Relaxed structures from a DFT study of a free-standing (01-12) film of 8 cation layers cut from α (corundum, R-3c) Al2O3; indexed on a 4.8 × 4.8 × 13.0 Å cell, bare

They can include metastable forms, forms that only their symmetry keeps from distorting, and reference structures, such as a clean host or a free molecule. Many lattices were held, and may come from another functional. Learned potentials proposed many of the starting structures, and made any amorphous part.

A film (16 Al and 24 O atoms), relaxed in r2SCAN+rVV10:
40
Lattice="4.7496 0 0 0 5.1177 0 0 0 26.5" pbc="T T F"
O 3.989 0.367 7.018
O 3.146 2.926 7.018
Al 4.622 2.033 7.425
Al 2.513 4.592 7.425
O 1.45 0.949 7.936
O 0.935 3.508 7.936
Al 2.365 2.39 8.702
Al 0.02 4.949 8.702
O 4.022 1.651 9.154
O 3.113 4.209 9.154
O 1.648 2.472 10.423
O 0.737 5.03 10.423
Al 0.009 1.702 10.818
Al 2.376 4.261 10.818
O 3.302 0.584 11.531
O 3.833 3.143 11.531
Al 2.386 2.03 12.22
Al 0 4.589 12.22
O 0.739 1.256 12.571
O 1.647 3.815 12.571
O 3.113 2.12 13.929
O 4.022 4.678 13.929
Al 0.011 1.346 14.28
Al 2.374 3.905 14.28
O 1.458 0.233 14.969
O 0.927 2.792 14.969
Al 2.384 1.674 15.682
Al 0.001 4.233 15.682
O 4.023 0.905 16.077
O 3.112 3.463 16.077
O 1.647 1.725 17.346
O 0.739 4.284 17.346
Al 4.74 0.986 17.798
Al 2.395 3.545 17.798
O 3.825 2.427 18.564
O 3.31 4.986 18.564
Al 2.247 1.343 19.075
Al 0.138 3.902 19.075
O 0.771 0.45 19.482
O 1.614 3.009 19.482
